Relaxed structures from a DFT study of the aqueous equilibrium [Ni(H2O)6]²⁺ + NCS⁻ ⇌ [Ni(NCS)(H2O)5]⁺ + H2O; ligand, in any protonation state: thiocyanate

They can include metastable forms and fragments. Learned potentials proposed many of the starting structures.

A dissolved species (1 C, 10 H, 1 N, 1 Ni, 5 O and 1 S atoms, charge +1, triplet), relaxed in B3LYP-D4 in a continuum of water:
19
pbc="F F F"
Ni -0.085 -0.013 -0.151
S 1.355 -1.365 4.223
C 0.856 -0.912 2.741
N 0.495 -0.584 1.666
O 0.759 1.911 0.05
O -0.713 0.645 -2.043
O 1.694 -0.732 -1.024
O -0.98 -1.861 -0.642
O -1.961 0.624 0.559
H 1.248 2.015 0.882
H 0.094 2.619 0.058
H -0.906 -0.084 -2.654
H -0.069 1.205 -2.505
H 2.38 -0.917 -0.362
H 2.105 -0.114 -1.651
H -1.647 -2.138 0.009
H -0.339 -2.59 -0.672
H -2.347 1.349 0.041
H -1.94 0.943 1.476

A dissolved species (1 C, 10 H, 1 N, 1 Ni, 5 O and 1 S atoms, charge +1, triplet), relaxed in B3LYP-D4 in a continuum of water:
19
pbc="F F F"
Ni -0.144 -0.099 0.014
S 4.171 2.003 0.044
C 2.707 1.291 0.03
N 1.645 0.775 0.019
O -1.047 1.547 -0.94
O 0.604 -1.828 0.954
O 0.13 -0.995 -1.88
O -0.691 0.678 1.899
O -2.013 -1.058 0.034
H -0.493 2.344 -0.92
H -1.894 1.814 -0.547
H 1.567 -1.925 0.877
H 0.232 -2.654 0.603
H 1.04 -1.303 -2.022
H -0.037 -0.366 -2.601
H -0.484 0.059 2.618
H -0.204 1.49 2.118
H -2.691 -0.59 0.548
H -2.399 -1.182 -0.849

A dissolved species (1 C, 10 H, 1 N, 1 Ni, 5 O and 1 S atoms, charge +1, triplet), relaxed in B3LYP-D4 in a continuum of water:
19
pbc="F F F"
Ni -0.064 -0.08 0.127
S 2.121 1.898 -3.661
C 1.377 1.231 -2.376
N 0.838 0.746 -1.444
O -1.986 0.634 -0.381
O -0.453 -1.855 -0.94
O 0.195 1.646 1.306
O -0.959 -0.935 1.822
O 1.725 -0.95 0.839
H -1.359 -2.188 -0.835
H 2.455 -0.844 0.207
H 0.958 2.188 1.048
H -2.089 1.575 -0.164
H -1.929 -0.958 1.774
H 0.316 1.461 2.251
H 2.044 -0.544 1.662
H -0.331 -1.745 -1.897
H -2.172 0.573 -1.332
H -0.688 -1.852 1.993

A dissolved species with 12 outer waters (1 C, 34 H, 1 N, 1 Ni, 17 O and 1 S atoms, charge +1, triplet), relaxed in B3LYP-D4 in a continuum of water:
55
pbc="F F F"
Ni -0.934 0.311 -0.136
S 1.657 3.311 -2.488
C 0.409 2.398 -1.974
N -0.47 1.715 -1.576
O -3.003 0.824 -0.102
O -1.423 -1.067 -1.606
O -0.521 1.773 1.351
O -1.294 -1.107 1.418
O 1.043 -0.399 -0.094
H -1.825 -1.916 -1.298
H 1.59 -0.198 -0.898
H 0.296 2.291 1.147
H -3.141 1.63 0.459
H -2.247 -1.352 1.45
H -0.331 1.332 2.212
H 1.566 -0.065 0.676
H -0.677 -1.301 -2.214
H -3.246 1.097 -1.022
H -0.796 -1.931 1.192
O 0.609 -1.566 -3.337
H 1.38 -1.04 -3.02
H 0.916 -2.485 -3.348
O -3.175 1.611 -2.705
H -3.571 2.483 -2.86
H -2.218 1.785 -2.597
O -2.94 3.057 1.44
H -2.009 2.76 1.561
H -3.343 3.007 2.32
O -3.966 -1.477 0.974
H -3.861 -0.587 0.559
H -4.734 -1.427 1.562
O 4.169 -1.484 1.238
H 3.575 -0.766 1.556
H 3.604 -2.271 1.193
O 2.467 0.54 2.055
H 1.737 0.418 2.699
H 2.404 1.469 1.748
O 0.079 0.117 3.443
H -0.284 0.139 4.341
H -0.488 -0.497 2.92
O 0.519 -2.995 0.614
H 0.232 -3.533 -0.139
H 0.867 -2.163 0.215
O -2.786 -3.289 -0.75
H -2.252 -3.895 -0.214
H -3.316 -2.778 -0.098
O 1.888 3.034 0.917
H 2.045 3.887 1.352
H 2.045 3.196 -0.034
O 2.585 0.023 -2.268
H 3.498 -0.245 -1.98
H 2.626 0.971 -2.49
O 4.969 -0.753 -1.28
H 5.364 -1.526 -1.712
H 4.713 -1.062 -0.373
